Relaxed crystal structures

Ga2HfSe4 (P3m1), relaxed in HSE06:
{"group": "P3m1", "cell": {"a": 3.777, "c": 16.019}, "sites": [["Hf", "1a", 0, 0, 0], ["Se", "1b", "1/3", "2/3", 0.903], ["Se", "1c", "2/3", "1/3", 0.097], ["Se", "1a", 0, 0, 0.3529], ["Ga", "1b", "1/3", "2/3", 0.4248], ["Ga", "1b", "1/3", "2/3", 0.5782], ["Se", "1a", 0, 0, 0.6501]]}

Ga2TiSe4 (P3m1), relaxed in HSE06:
{"group": "P3m1", "cell": {"a": 3.684, "c": 15.876}, "sites": [["Ti", "1a", 0, 0, 0], ["Se", "1b", "1/3", "2/3", 0.9083], ["Se", "1c", "2/3", "1/3", 0.0917], ["Se", "1a", 0, 0, 0.3485], ["Ga", "1b", "1/3", "2/3", 0.4237], ["Ga", "1b", "1/3", "2/3", 0.5782], ["Se", "1a", 0, 0, 0.6535]]}

Ga2ZrSe4 (P3m1), relaxed in HSE06:
{"group": "P3m1", "cell": {"a": 3.787, "c": 15.896}, "sites": [["Zr", "1a", 0, 0, 0], ["Se", "1b", "1/3", "2/3", 0.9016], ["Se", "1c", "2/3", "1/3", 0.0984], ["Se", "1a", 0, 0, 0.3511], ["Ga", "1b", "1/3", "2/3", 0.4233], ["Ga", "1b", "1/3", "2/3", 0.5778], ["Se", "1a", 0, 0, 0.65]]}

Ga2ZrSe2S2 (P3m1), relaxed in HSE06:
{"group": "P3m1", "cell": {"a": 3.731, "c": 15.693}, "sites": [["Zr", "1a", 0, 0, 0], ["S", "1b", "1/3", "2/3", 0.9103], ["S", "1c", "2/3", "1/3", 0.0897], ["Se", "1a", 0, 0, 0.349], ["Ga", "1b", "1/3", "2/3", 0.4237], ["Ga", "1b", "1/3", "2/3", 0.5801], ["Se", "1a", 0, 0, 0.6549]]}

Hg5Ga2Se8 (I-4m2), relaxed in HSE06:
{"group": "I-4m2", "cell": {"a": 8.476, "c": 11.62}, "sites": [["Hg", "2b", 0, 0, 0.5], ["Hg", "8h", 0.2713, 0.7713, 0.25], ["Ga", "4f", 0, 0.5, 0.996], ["Se", "8i", 0.2473, 0, 0.0998], ["Se", "8i", 0.2656, 0, 0.6235]]}

Ga2ZrSe4 (R3m), relaxed in HSE06:
{"group": "R3m", "cell": {"a": 3.807, "c": 42.724}, "sites": [["Zr", "3a", 0, 0, 0], ["Se", "3a", 0, 0, 0.3709], ["Se", "3a", 0, 0, 0.2958], ["Ga", "3a", 0, 0, 0.4262], ["Ga", "3a", 0, 0, 0.2404], ["Se", "3a", 0, 0, 0.7852], ["Se", "3a", 0, 0, 0.5481]]}

Ga2ZrSe4 (P63/mmc), relaxed in HSE06:
{"group": "P6_3/mmc", "cell": {"a": 3.787, "c": 31.703}, "sites": [["Zr", "2a", 0, 0, 0], ["Se", "4f", "1/3", "2/3", 0.0493], ["Se", "4e", 0, 0, 0.175], ["Ga", "4f", "1/3", "2/3", 0.2113]]}
